Relaxed structures: amorphous SiO2/HfO2 with an oxide layer of 75% Cs and 25% Sm

Each slab has the added oxide between SiO2 below and HfO2 above. Learned potentials melted, quenched and relaxed it. DFT then relaxed only its middle, for up to 12 steps.

A slab (Cs6Hf24O102Si24Sm2), relaxed in r2SCAN:
158
Lattice="10.5 0 0 0 10.5 0 0 0 31" pbc="T T F"
O 8.882 0.385 5.394
O 0.942 1.291 5.487
O 3.593 0.827 5.621
O 0.524 9.231 5.616
O 6.196 0.616 5.706
O 0.556 6.672 5.848
Si 10.387 0.167 5.973
O 2.601 3.229 6.129
Si 7.65 1.052 6.239
Si 2.325 1.642 6.23
O 7.774 2.646 6.187
O 9.667 4.363 6.345
O 2.803 8.039 6.353
O 5.389 7.23 6.536
Si 1.197 8.036 6.469
Si 4.857 0.524 6.604
O 7.023 5.058 6.609
O 4.294 5.002 6.94
Si 0.125 5.529 6.914
Si 8.195 3.984 6.966
Si 5.708 5.776 7.197
Si 4.173 8.086 7.213
Si 2.924 4.26 7.344
O 4.696 9.592 7.306
O 10.269 0.291 7.584
O 1.544 5.079 7.574
O 7.701 0.554 7.791
O 2.305 1.253 7.833
O 4.858 1.587 7.862
O 9.619 6.216 8.008
O 0.794 8.129 8.066
O 8.791 8.791 8.488
Si 8.999 10.402 8.494
O 8.339 3.732 8.562
Si 3.509 1.893 8.74
O 3.242 3.494 8.749
O 3.883 7.493 8.707
Si 9.894 7.629 8.745
O 5.988 5.991 8.785
Si 4.958 6.844 9.746
O 9.319 0.501 9.948
Si 8.776 3.772 10.136
O 3.792 1.321 10.202
O 10.356 3.44 10.345
O 9.947 7.342 10.327
O 5.609 8.156 10.395
Cs 1.627 9.554 10.591
O 4.242 5.864 10.786
O 7.914 2.557 10.877
O 8.461 5.205 10.943
O 7.08 10.328 10.931
Si 8.298 0.914 11.174
O 1.897 4.692 11.357
Si 8.951 6.724 11.486
Si 6.542 8.89 11.491
Si 0.897 3.424 11.647
Si 3.522 1.954 11.694
O 1.893 2.089 11.659
O 7.726 7.78 11.707
Si 3.422 4.94 11.841
O 4.144 3.45 11.89
O 8.906 0.901 12.614
O 4.166 0.96 12.775
O 9.752 6.704 12.85
O 2.942 9.126 12.817
O 5.699 9.212 12.829
O 0.139 3.39 13.016
O 3.48 5.635 13.272
Si 4.221 9.835 13.345
Sm 8.442 3.219 13.42
Cs 0.917 0.524 14.472
O 1.107 6.047 14.482
Si 9.982 6.279 14.458
O 8.993 5.03 14.684
Si 2.712 5.984 14.696
O 7.701 2.203 15.009
O 4.376 9.97 14.96
Cs 7.642 9.926 15.236
O 3.373 7.311 15.298
Cs 4.928 2.368 15.392
O 9.637 7.446 15.53
O 3.065 4.731 15.663
Cs 6.464 6.234 16.355
Hf 3.508 8.912 16.528
O 1.648 9.101 16.8
O 1.838 2.221 16.945
Cs 9.228 3.17 17.1
Hf 2.275 4.082 17.379
O 0.882 5.446 17.559
Sm 0.236 7.496 17.558
O 4.121 0.118 17.831
O 4.303 7.678 17.905
O 4.09 3.347 17.99
Hf 2.765 1.468 18.659
O 6.907 4.818 18.803
O 6.913 9.232 18.839
O 6.652 1.81 19.096
O 1.731 3.23 19.373
O 9.196 7.225 19.43
Hf 5.491 10.498 19.415
Hf 5.358 3.659 19.505
O 1.816 7.526 19.512
O 1.59 0.236 19.598
Hf 3.81 7.259 19.724
O 9.201 3.536 19.906
O 9.148 0.17 19.978
O 4.454 5.379 19.997
O 4.153 1.73 20.171
Hf 8.072 5.368 20.368
Hf 8.154 8.793 20.382
Hf 8.176 1.887 20.498
O 4.283 9.069 20.454
Hf 0.638 3.746 20.916
O 6.784 0.089 21.032
O 6.856 3.63 21.023
O 6.978 7.105 20.962
Hf 0.428 0.125 21.115
Hf 0.66 7.035 21.052
O 2.03 5.423 21.174
O 10.015 5.444 21.169
O 10.197 8.772 21.33
O 10.377 1.963 21.489
O 4.461 3.612 22.102
O 4.367 7.087 22.103
O 4.442 0.16 22.372
O 1.966 0.102 22.599
O 7.899 1.851 22.577
O 1.963 3.414 22.643
Hf 3.468 5.298 22.581
O 7.884 5.34 22.583
O 1.897 7.474 22.645
O 7.894 8.89 22.586
Hf 3.575 1.884 22.71
Hf 3.6 8.905 22.718
Hf 6.42 0.128 22.963
Hf 6.42 3.627 22.96
Hf 6.42 7.13 22.96
O 10.004 0.122 23.628
O 5.53 1.878 23.585
O 10.005 3.618 23.616
O 5.532 5.378 23.578
O 10.004 7.123 23.619
O 5.529 8.878 23.587
Hf 8.942 1.876 24.333
Hf 8.944 5.376 24.32
Hf 8.942 8.876 24.328
O 2.582 1.874 24.506
O 2.584 5.378 24.505
O 2.586 8.876 24.516
Hf 1.257 0.122 24.558
Hf 1.256 3.623 24.553
Hf 1.257 7.124 24.555
O 7.725 0.122 24.686
O 7.728 3.626 24.679
O 7.726 7.12 24.675
O 0.217 1.876 25.402
O 0.217 5.371 25.393
O 0.216 8.87 25.4

A slab (Cs6Hf24O102Si24Sm2), relaxed in r2SCAN:
158
Lattice="10.5 0 0 0 10.5 0 0 0 30" pbc="T T F"
O 8.595 2.858 5.124
O 0.786 3.398 5.3
O 10.207 0.818 5.388
O 5.875 2.416 5.445
O 2.65 5.409 5.462
O 3.262 2.797 5.598
Si 10.053 2.413 5.726
O 3.583 8.041 5.672
O 1.741 9.798 5.664
O 4.184 0.282 5.884
Si 7.246 3.088 6.025
Si 2.167 3.931 6.003
Si 4.482 1.883 6.129
O 9.866 8.601 6.082
O 5.073 6.066 6.236
Si 0.245 10.005 6.198
O 7.181 4.684 6.307
Si 3.532 6.531 6.276
O 7.477 7.368 6.274
Si 3.209 9.513 6.259
Si 6.567 6.095 6.81
Si 8.673 8.107 7.106
O 10.048 2.59 7.336
O 7.49 2.323 7.434
O 2.063 4.099 7.638
O 4.572 2.184 7.718
O 2.935 6.519 7.796
O 0.291 10.341 7.788
O 3.147 9.309 7.862
O 8.343 9.506 7.901
Si 8.811 2.454 8.356
O 6.499 6.269 8.431
O 8.938 7.068 8.375
Si 2.335 5.307 8.708
Si 9.527 10.202 8.798
O 4.952 0.19 9.221
Si 4.885 1.794 9.233
O 9.052 1.159 9.293
O 8.818 3.714 9.289
Si 3.738 9.647 9.313
Si 7.744 6.614 9.43
O 0.971 5.8 9.473
O 6.301 2.25 9.873
O 3.421 5.119 9.903
O 4.409 8.391 10.092
O 3.765 2.394 10.247
O 9.775 9.382 10.159
O 2.587 10.325 10.241
O 7.619 7.93 10.372
O 7.957 5.506 10.604
O 1.636 8.064 10.639
Si 8.752 4.091 10.857
Si 0.922 6.643 10.874
Si 8.985 8.372 11.157
Si 6.688 1.958 11.43
O 9.957 7.073 11.443
Si 3.428 5.476 11.493
Si 1.974 9.433 11.467
O 10.14 3.962 11.591
O 7.311 0.499 11.674
Si 4.557 8.236 11.701
O 7.735 3.142 11.763
Si 3.861 2.598 11.869
O 1.904 5.869 11.94
O 4.472 6.633 11.962
O 5.33 2.025 12.336
O 3.957 4.181 12.268
O 0.861 10.131 12.327
O 5.873 8.83 12.38
O 3.278 8.986 12.41
Sm 0.43 1.907 12.492
O 8.491 8.943 12.586
O 2.662 1.961 12.665
Si 7.106 9.837 12.834
Cs 7.198 5.654 13.746
O 6.876 10.383 14.273
O 10.468 1.896 14.481
Cs 3.976 0.364 14.764
Cs 0.049 8.847 15.076
O 8.061 7.082 15.971
O 8.344 4.127 16.447
Sm 9.796 2.337 16.501
Cs 2.548 5.539 16.516
Cs 7.578 9.678 16.894
Hf 8.697 5.862 17.263
O 10.334 0.284 17.388
O 0.1 6.778 17.388
O 0.649 3.755 17.461
Cs 5.816 3.468 18.002
O 7.238 6.106 18.755
O 3.959 1.441 19.026
O 9.262 2.153 19.058
O 4.339 5.687 19.086
O 1.432 8.925 19.093
O 4.197 8.73 19.165
O 9.372 8.774 19.167
Hf 0.203 0.07 19.29
O 9.687 5.365 19.3
Hf 0.241 7.271 19.298
O 1.284 1.772 19.392
Hf 0.251 3.538 19.373
Hf 5.216 0.024 19.565
Hf 5.641 7.162 19.642
O 6.671 8.979 19.564
O 6.818 1.109 19.712
O 1.924 3.895 20.41
O 1.878 6.836 20.468
O 7.112 3.771 20.586
Hf 2.869 1.87 20.668
Hf 8.17 2.086 20.743
Hf 8.204 5.373 20.74
Hf 2.793 8.744 20.679
Hf 3.315 5.268 20.762
Hf 8.247 8.734 20.805
O 1.855 0.014 20.971
O 9.299 0.107 21.078
O 7.005 7.005 21.146
O 9.593 7.175 21.181
O 4.389 0.057 21.277
O 4.244 3.515 21.256
O 9.619 3.63 21.252
O 4.337 7.142 21.266
O 3.139 1.849 22.884
O 8.389 1.855 22.878
O 3.135 5.352 22.882
O 8.384 5.354 22.879
O 8.387 8.846 22.881
O 3.138 8.852 22.885
O 0.415 1.847 23.08
O 5.666 1.849 23.071
O 0.413 5.349 23.084
O 5.662 5.349 23.072
O 0.414 8.843 23.083
O 5.664 8.849 23.073
Hf 4.548 0.099 23.366
Hf 9.802 0.096 23.365
Hf 4.549 3.598 23.363
Hf 9.8 3.598 23.366
Hf 4.548 7.099 23.361
Hf 9.798 7.096 23.372
Hf 1.886 1.846 24.469
Hf 7.136 1.849 24.461
Hf 1.887 5.346 24.47
Hf 7.133 5.348 24.463
Hf 1.886 8.845 24.472
Hf 7.133 8.847 24.464
O 3.179 0.101 24.841
O 8.428 0.101 24.832
O 3.179 3.598 24.835
O 8.427 3.601 24.834
O 3.182 7.099 24.838
O 8.428 7.098 24.843
O 0.737 0.095 24.895
O 5.987 0.099 24.889
O 0.737 3.597 24.896
O 5.986 3.598 24.889
O 0.739 7.096 24.902
O 5.986 7.099 24.887

A slab (Cs6Hf24O102Si24Sm2), relaxed in r2SCAN:
158
Lattice="10.5 0 0 0 10.5 0 0 0 30" pbc="T T F"
O 2.804 2.815 5.2
O 8.186 3.61 5.182
O 5.684 2.677 5.348
O 4.209 0.537 5.411
O 9.304 6.249 5.438
O 0.268 4.088 5.521
O 7.726 0.898 5.566
O 0.856 7.983 5.623
Si 4.201 2.12 5.773
O 6.186 9.282 5.844
Si 7.235 2.443 5.856
Si 9.264 4.665 5.855
O 3.549 8.567 5.931
O 8.827 8.846 5.864
Si 1.425 3.113 6.092
Si 9.853 7.605 6.174
Si 4.667 9.713 6.232
Si 7.643 9.903 6.257
O 0.707 1.694 6.486
Si 2.077 8.446 6.607
O 1.689 9.894 7.211
O 4.124 2.274 7.379
O 8.797 4.752 7.409
O 7.365 2.613 7.478
O 1.978 3.761 7.477
Si 0.971 0.713 7.769
O 2.145 7.383 7.839
O 10.065 7.369 7.801
O 4.688 10.034 7.821
O 7.71 10.076 7.868
Si 2.926 2.761 8.346
Si 7.881 3.848 8.396
O 10.11 0.345 8.531
O 1.993 1.491 8.776
Si 0.854 7.152 8.804
O 6.629 4.709 9.009
Si 9.648 9.521 9.422
Si 4.834 10.086 9.392
O 3.429 3.651 9.579
O 8.515 8.321 9.599
O 8.731 3.374 9.713
O 0.519 8.548 9.653
O 0.996 5.887 9.775
O 4.645 1.116 9.98
O 6.192 9.609 10.111
O 3.696 9.19 10.191
O 6.333 7.02 10.345
Si 6.406 5.43 10.425
Si 7.169 8.398 10.437
O 9.451 10.259 10.93
Si 3.695 4.079 11.08
Si 8.799 3.875 11.245
O 5.018 5 11.163
Si 0.975 5.504 11.341
O 7.64 5.021 11.434
Si 4.778 1.387 11.568
O 10.284 4.435 11.591
O 2.395 4.794 11.732
Si 3.511 9.199 11.798
O 6.309 1.525 11.986
O 3.972 2.755 11.982
O 7.647 8.591 12.018
O 1.91 9.162 12.156
O 0.747 6.74 12.323
Si 8.871 9.635 12.303
O 3.98 0.215 12.37
O 8.579 2.739 12.357
Cs 1.007 1.536 12.69
O 4.264 8.216 12.794
Si 7.486 1.749 13.097
Si 0.981 8.17 13.072
O 8.324 0.335 13.245
O 10.022 8.899 13.181
Cs 6.097 6.456 13.833
O 6.947 2.235 14.481
O 1.663 7.976 14.497
Sm 3.517 9.199 14.864
O 2.421 0.478 15.281
Cs 4.208 2.78 15.309
Cs 7.654 10.156 16.194
Cs 7.617 4.228 16.366
Cs 1.769 5.879 16.401
O 4.482 8.736 16.745
O 4.698 5.07 16.804
O 9.919 1.578 17.044
Sm 1.225 0.274 17.128
O 10.492 9.005 17.348
O 5.814 6.936 18.638
O 5.74 0.027 18.731
O 5.786 3.151 18.703
Hf 4.622 5.152 18.693
Hf 4.59 8.577 18.738
O 3.137 10.423 18.725
O 3.257 3.331 18.804
O 3.254 6.864 18.779
Hf 9.55 1.778 18.945
O 8.442 3.57 18.9
O 0.506 6.645 18.861
O 8.514 6.787 18.894
O 8.573 10.329 18.933
Hf 9.746 8.45 19.067
O 0.438 3.4 19.16
Hf 4.576 1.629 19.273
O 0.694 0.795 19.477
Hf 9.818 5.114 19.521
Hf 1.959 6.874 20.347
Hf 7.038 6.914 20.326
Hf 7.035 3.386 20.391
Hf 2.042 3.536 20.394
O 5.988 5.122 20.379
O 0.774 8.666 20.366
O 5.957 8.665 20.425
Hf 2.059 10.255 20.449
Hf 7.122 10.35 20.367
O 3.096 1.647 20.839
O 5.884 1.622 20.766
O 8.459 1.686 20.812
O 3.261 5.139 20.776
O 3.285 8.6 20.786
O 8.461 8.603 20.848
O 8.443 5.14 20.948
O 0.767 5.187 20.886
O 2.058 3.382 22.517
O 7.309 3.39 22.52
O 2.064 6.888 22.516
O 7.312 6.886 22.521
O 2.062 10.393 22.52
O 7.313 10.386 22.52
O 4.587 3.385 22.714
O 9.837 3.388 22.716
O 4.59 6.888 22.717
O 9.84 6.886 22.71
O 4.592 10.387 22.711
O 9.839 10.386 22.718
Hf 3.473 1.635 23.004
Hf 8.725 1.636 23.004
Hf 3.476 5.136 23
Hf 8.723 5.137 23.004
Hf 3.477 8.638 23.002
Hf 8.726 8.636 23.004
Hf 0.811 3.385 24.103
Hf 6.058 3.385 24.104
Hf 0.811 6.885 24.099
Hf 6.062 6.886 24.107
Hf 0.811 10.386 24.105
Hf 6.06 10.386 24.104
O 2.104 1.638 24.48
O 4.911 1.636 24.53
O 7.353 1.639 24.475
O 10.162 1.637 24.531
O 2.106 5.135 24.47
O 4.913 5.136 24.529
O 7.355 5.138 24.479
O 10.164 5.139 24.529
O 2.106 8.638 24.471
O 4.914 8.64 24.532
O 7.356 8.636 24.477
O 10.165 8.633 24.53

A slab (Cs6Hf24O102Si24Sm2), relaxed in r2SCAN:
158
Lattice="10.5 0 0 0 10.5 0 0 0 30" pbc="T T F"
O 7.322 1.73 5.205
O 6.641 9.567 5.284
O 9.236 10.458 5.313
O 0.609 8.67 5.429
O 7.77 4.581 5.522
O 7.495 7.1 5.47
O 1.306 0.767 5.673
O 10.034 6.24 5.736
Si 7.697 0.242 5.757
O 2.22 6.694 5.93
O 4.83 7.526 5.872
Si 6.352 8.117 6.016
Si 0.179 10.134 5.968
O 3.028 2.708 6.143
Si 7.357 3.101 6.111
Si 8.454 5.959 6.112
O 4.219 4.967 6.232
Si 0.727 7.261 6.23
Si 3.73 6.478 6.497
O 5.844 3.1 6.728
Si 1.938 1.7 6.845
Si 4.263 3.494 6.899
O 8.655 2.882 7.04
O 7.672 0.173 7.391
O 0.671 2.4 7.646
O 6.643 8.289 7.599
O 0.143 10.117 7.598
O 8.443 6.073 7.746
O 0.541 7.594 7.831
O 2.887 0.908 7.931
O 3.634 6.554 8.094
Si 9.725 2.888 8.227
Si 7.491 9.409 8.4
O 3.903 3.24 8.492
Si 0.024 8.908 8.679
O 10.012 4.357 8.862
O 8.881 8.852 8.978
Si 9.032 5.599 9.146
Si 3.326 1.905 9.231
O 6.691 2.297 9.408
O 9.255 1.968 9.52
O 6.397 9.941 9.475
Si 3.436 6.433 9.671
O 2.382 5.208 9.796
Si 6.046 0.913 10.039
O 4.451 1.093 10.098
O 7.732 5.264 10.06
O 10.002 6.48 10.084
O 0.706 9.129 10.097
O 2.256 2.562 10.302
O 2.842 7.775 10.301
Si 7.958 2.197 10.473
O 4.773 6.056 10.514
Si 2.281 4.088 10.946
O 7.181 0.965 11.28
Si 1.72 8.466 11.264
O 8.265 3.282 11.615
Si 7.794 4.841 11.632
Si 0.005 5.961 11.56
O 0.866 4.546 11.678
O 3.609 4.194 11.91
O 0.867 7.225 12.049
Si 4.726 5.454 12.063
O 6.332 4.954 12.278
O 9.046 5.663 12.329
Cs 6.524 8.45 12.276
O 2.213 9.51 12.297
Cs 10.019 0.137 12.848
O 4.371 6.446 13.209
O 7.609 9.413 14.484
Cs 3.465 8.971 14.83
Cs 2.749 2.841 14.857
O 10.276 1.869 15.189
O 10.102 9.28 15.493
O 5.823 2.172 15.668
Sm 8.194 2.327 15.75
Cs 6.007 6.059 15.822
Cs 10.474 6.254 15.809
Si 8.478 9.288 15.811
O 2.564 0.529 16.647
O 8.413 4.273 16.629
O 8.322 0.244 16.712
O 8.162 7.96 16.719
Sm 0.333 0.443 16.761
Si 5.452 2.494 17.177
O 4.452 3.763 17.345
O 6.926 2.517 18.062
O 4.787 1.464 18.268
O 9.631 2.139 18.378
O 1.775 5.936 18.401
O 1.707 9.179 18.43
O 2.042 2.497 18.504
O 7.034 5.943 18.486
O 9.539 5.978 18.539
Hf 2.988 0.446 18.576
Hf 8.252 4.306 18.622
O 4.276 6.062 18.608
O 4.237 9.218 18.555
O 9.584 9.476 18.575
O 7.023 9.427 18.656
Hf 2.978 4.298 18.802
Hf 8.181 7.691 18.784
Hf 8.245 0.554 18.867
Hf 2.949 7.622 19.023
O 1.475 0.605 20.045
Hf 0.446 2.402 19.991
Hf 5.678 5.881 20.046
Hf 5.602 2.314 20.106
O 6.729 4.05 20.12
Hf 0.346 5.882 20.055
Hf 0.385 9.35 20.092
Hf 5.589 9.402 20.069
O 6.802 0.763 20.307
O 1.497 4.194 20.279
O 6.716 7.623 20.296
O 4.196 4.024 20.403
O 9.484 4.082 20.371
O 1.511 7.581 20.428
O 4.211 0.632 20.519
O 9.486 0.629 20.535
O 9.462 7.666 20.489
O 4.223 7.661 20.588
O 0.112 2.368 22.177
O 5.36 2.373 22.17
O 0.113 5.874 22.176
O 5.361 5.87 22.168
O 0.113 9.37 22.18
O 5.362 9.37 22.17
O 2.831 2.371 22.362
O 8.086 2.372 22.37
O 2.835 5.872 22.37
O 8.084 5.874 22.364
O 2.834 9.374 22.363
O 8.087 9.371 22.37
Hf 3.951 0.623 22.649
Hf 3.951 7.623 22.649
Hf 9.203 0.622 22.662
Hf 3.948 4.121 22.651
Hf 9.198 4.124 22.655
Hf 9.203 7.621 22.661
Hf 1.365 2.37 23.76
Hf 6.612 2.371 23.756
Hf 1.365 5.871 23.76
Hf 6.612 5.871 23.755
Hf 1.369 9.371 23.761
Hf 6.615 9.37 23.756
O 0.07 0.623 24.137
O 5.318 0.624 24.123
O 0.067 4.125 24.128
O 5.314 4.122 24.127
O 0.073 7.62 24.135
O 5.319 7.622 24.124
O 2.514 0.621 24.179
O 7.759 0.621 24.183
O 2.509 4.117 24.18
O 7.757 4.124 24.179
O 2.515 7.624 24.179
O 7.761 7.619 24.183

A slab (Cs6Hf24O102Si24Sm2), relaxed in r2SCAN:
158
Lattice="10.5 0 0 0 10.5 0 0 0 30" pbc="T T F"
O 2.17 0.05 5.142
O 9.89 1.242 5.101
O 4.675 0.869 5.167
O 7.197 1.579 5.344
O 4.207 8.718 5.504
O 5.341 3.475 5.622
Si 0.76 0.581 5.795
Si 3.661 10.243 5.772
Si 5.706 1.906 5.887
O 4.379 6.017 5.881
O 2.787 3.875 5.984
Si 8.631 1.666 6.095
Si 4.265 4.461 6.336
Si 4.683 7.5 6.494
O 0.191 9.733 6.501
O 1.183 1.843 6.72
O 8.65 3.185 6.684
O 0.354 4.46 6.652
O 6.298 7.531 6.756
Si 1.56 3.396 6.931
O 8.454 5.859 7.059
O 8.646 0.603 7.337
Si 9.352 4.511 7.287
O 3.704 10.429 7.397
O 5.608 1.663 7.504
Si 7.62 7.162 7.643
O 8.622 8.437 7.64
Si 9.533 9.768 7.644
O 3.813 7.754 7.85
O 4.452 4.374 7.961
Si 4.726 0.668 8.427
O 2.054 3.38 8.476
O 9.582 4.357 8.884
O 2.438 5.812 8.945
Si 3.185 4.395 8.981
O 10.185 10.008 9.097
O 7.627 6.523 9.178
Si 3.169 7.225 9.223
O 5.653 10.088 9.242
O 3.952 1.456 9.639
Si 8.995 5.699 9.776
O 10.233 6.784 9.766
O 2.016 8.154 9.888
O 4.37 6.848 10.222
O 7.962 9.223 10.238
O 7.397 2.614 10.385
O 3.664 3.932 10.447
Si 9.418 9.878 10.514
Si 6.455 9.713 10.622
Si 0.716 7.611 10.735
Si 3.847 2.398 10.938
O 9.252 0.768 11.328
O 8.659 5.272 11.259
O 10.397 8.89 11.368
O 5.693 8.615 11.497
Si 7.808 1.608 11.555
O 6.697 0.401 11.673
Si 4.887 7.227 11.716
Sm 6.827 4.218 11.872
O 5.083 2.475 12.029
O 1.2 6.752 12.011
O 2.807 1.968 12.14
Cs 0.237 3.606 12.449
O 5.759 6.118 12.411
O 3.595 7.617 12.639
O 7.871 2.467 12.924
Si 2.314 6.788 13.234
Si 4.079 1.999 13.312
O 2.671 5.217 13.44
Cs 1.038 10.229 13.799
O 4.227 0.628 14.021
O 4.122 3.276 14.328
O 1.782 7.49 14.549
Cs 5.706 8.847 14.689
Si 3.095 4.466 14.848
O 1.787 3.607 15.324
O 9.67 4.095 15.259
Cs 9.261 6.926 15.463
O 3.661 5.489 15.909
Cs 7.611 2.333 15.988
Si 0.394 3.809 16.221
Cs 2.861 1.009 16.57
Sm 2.477 7.307 16.837
O 0.567 8.746 16.948
O 0.277 2.409 17.082
O 4.223 8.78 17.122
O 0.668 5.085 17.225
O 9.111 0.145 18.703
O 6.357 0.221 18.68
O 6.304 7.102 18.735
O 9.121 7.141 18.741
O 1.153 0.186 18.802
O 3.953 3.585 18.846
O 6.474 3.601 18.768
O 3.771 6.829 18.822
O 1.189 7.148 18.843
Hf 0.047 8.931 18.828
O 9.36 3.694 18.922
Hf 5.091 8.934 18.909
O 3.915 0.296 19.002
Hf 10.344 1.766 18.969
Hf 10.373 5.545 19.072
Hf 5.257 5.369 19.197
Hf 5.289 1.895 19.324
O 1.446 2.14 20.211
Hf 7.818 0.071 20.303
Hf 7.894 3.656 20.35
O 1.447 5.2 20.327
Hf 7.774 7.217 20.3
Hf 2.486 0.157 20.356
Hf 2.72 3.654 20.43
Hf 2.546 7.141 20.377
O 1.432 8.907 20.501
O 6.646 8.916 20.462
O 6.703 5.388 20.589
O 6.716 1.881 20.678
O 3.931 8.815 20.684
O 9.167 8.904 20.749
O 9.219 1.851 20.759
O 9.197 5.443 20.811
O 3.969 1.935 20.897
O 4.016 5.369 20.859
O 2.806 0.145 22.479
O 8.056 0.143 22.473
O 2.815 3.638 22.478
O 8.066 3.632 22.474
O 2.808 7.147 22.482
O 8.06 7.142 22.475
O 0.084 0.143 22.673
O 5.334 0.141 22.675
O 0.093 3.64 22.666
O 5.343 3.64 22.666
O 0.086 7.142 22.674
O 5.335 7.143 22.676
Hf 4.221 1.892 22.962
Hf 9.472 1.892 22.959
Hf 4.226 5.389 22.963
Hf 9.477 5.387 22.957
Hf 4.219 8.893 22.967
Hf 9.471 8.893 22.959
Hf 1.555 0.143 24.063
Hf 6.807 0.14 24.059
Hf 1.559 3.64 24.061
Hf 6.81 3.637 24.058
Hf 1.557 7.142 24.064
Hf 6.809 7.14 24.06
O 2.85 1.892 24.436
O 8.1 1.887 24.432
O 2.853 5.391 24.432
O 8.104 5.386 24.426
O 2.848 8.897 24.439
O 8.1 8.892 24.43
O 0.407 1.895 24.488
O 5.66 1.893 24.487
O 0.413 5.389 24.487
O 5.665 5.388 24.487
O 0.407 8.892 24.487
O 5.66 8.891 24.49

A slab (Cs6Hf24O102Si24Sm2), relaxed in r2SCAN:
158
Lattice="10.5 0 0 0 10.5 0 0 0 30" pbc="T T F"
O 2.688 8.373 5.216
O 8.114 7.74 5.313
O 5.634 8.903 5.255
O 8.917 5.226 5.548
O 0.233 7.231 5.537
O 9.83 2.774 5.76
O 2.514 5.866 5.885
Si 4.132 8.754 5.917
O 1.936 1.716 6.036
O 7.098 3.295 5.964
Si 9.237 6.753 5.976
Si 1.753 7.309 6.063
Si 7.04 8.724 6.059
O 4.581 2.198 6.225
O 4.945 4.82 6.206
Si 8.638 3.799 6.261
O 7.721 10.191 6.279
O 3.812 10.216 6.525
O 10.269 0.332 6.632
Si 0.407 1.832 6.587
Si 5.612 3.394 6.629
Si 3.354 1.25 6.737
Si 3.883 5.871 6.781
O 4.424 7.41 6.805
Si 8.854 0.055 7.391
O 9.16 6.843 7.598
O 6.888 8.104 7.581
O 1.863 7.658 7.683
O 8.757 3.938 7.888
O 0.353 2.418 8.126
O 8.46 1.379 8.241
O 5.71 3.415 8.234
O 3.043 1.366 8.305
O 3.432 5.638 8.336
O 9.001 9.326 8.436
Si 8.254 7.881 8.453
Si 9.342 2.672 8.719
Si 2.546 6.866 8.961
Si 2.837 2.01 9.84
Si 5.557 3.659 9.836
O 1.355 6.264 9.892
O 7.753 7.384 9.892
O 3.689 7.418 10.047
O 4.274 2.741 10.234
O 9.58 2.948 10.219
O 1.628 2.946 10.32
O 5.364 5.231 10.264
O 6.895 3.165 10.633
O 2.775 0.687 10.784
Cs 5.522 10.114 10.84
Si 4.364 6.243 11.039
Si 0.177 2.99 11.442
Si 1.56 5.741 11.434
Si 8.303 6.915 11.362
O 9.758 7.581 11.401
O 8.174 5.331 11.511
O 3.137 5.32 11.581
O 1.03 9.537 11.635
Si 7.769 3.788 11.934
O 0.642 4.522 11.943
Si 1.827 0.397 12.112
O 0.701 1.632 12.241
O 5.027 6.962 12.322
O 9.135 3.052 12.43
Si 0.358 8.266 12.395
O 1.443 7.006 12.451
O 7.493 7.636 12.56
O 6.721 3.739 13.171
O 2.69 0.317 13.425
Si 6.086 7.682 13.387
Cs 3.088 3.298 13.79
O 10.4 8.67 13.838
O 5.665 9.144 13.761
Cs 9.001 0.62 14.134
O 6.291 6.739 14.75
Cs 2.795 8.124 14.756
O 9.411 3.737 15.298
Sm 7.315 3.951 15.262
Cs 4.818 0.469 15.695
Cs 9.565 7.084 15.775
O 1.348 5.162 16.188
Si 5.931 6.771 16.399
O 1.647 2.12 16.625
O 7.129 2.181 16.581
Hf 0.333 3.606 16.598
O 4.458 6.212 16.624
O 7.023 5.592 16.902
O 6.433 8.161 17.156
Sm 2.445 5.665 18.059
O 9.009 3.756 18.294
O 0.813 7.571 18.327
O 8.744 0.138 18.373
Hf 7.65 1.945 18.428
O 3.633 3.561 18.418
O 0.913 0.209 18.498
O 3.443 0.201 18.52
O 1.05 3.739 18.514
Hf 2.177 1.956 18.575
O 3.464 7.663 18.558
O 8.46 7.205 18.717
Hf 7.588 5.27 18.838
Hf 7.441 9.06 18.771
O 6.278 0.533 18.905
Hf 2.013 9.076 18.969
O 6.533 3.425 19.304
O 5.834 5.809 19.59
Hf 10.059 0.295 20.046
Hf 4.699 3.891 20.011
Hf 10.106 7.262 20.012
O 5.91 8.823 20.028
Hf 4.707 0.154 20.057
Hf 10.249 3.783 20.09
O 0.695 5.588 20.143
Hf 4.598 7.286 20.106
O 0.862 1.998 20.25
O 8.768 1.988 20.416
O 3.817 2.003 20.491
O 8.693 5.372 20.54
O 3.503 5.517 20.513
O 0.696 9.012 20.464
O 8.653 9.101 20.489
O 3.402 9.088 20.604
O 4.649 0.263 22.195
O 9.898 0.265 22.194
O 4.644 3.773 22.192
O 9.895 3.765 22.195
O 4.65 7.265 22.192
O 9.899 7.268 22.192
O 2.122 0.267 22.39
O 7.372 0.265 22.386
O 2.119 3.766 22.39
O 7.369 3.766 22.389
O 2.125 7.268 22.384
O 7.374 7.268 22.391
Hf 3.235 2.017 22.679
Hf 8.486 2.017 22.678
Hf 3.238 5.517 22.676
Hf 8.486 5.517 22.678
Hf 3.241 9.018 22.678
Hf 8.491 9.017 22.679
Hf 0.653 0.264 23.778
Hf 5.906 0.265 23.776
Hf 0.649 3.765 23.778
Hf 5.898 3.767 23.776
Hf 0.656 7.266 23.773
Hf 5.903 7.266 23.778
O 4.609 2.022 24.147
O 9.859 5.519 24.149
O 1.799 2.015 24.205
O 7.049 2.015 24.201
O 9.858 2.017 24.151
O 1.799 5.517 24.199
O 4.606 5.519 24.153
O 7.048 5.515 24.202
O 1.805 9.015 24.201
O 4.614 9.016 24.152
O 7.055 9.018 24.203
O 9.865 9.018 24.152
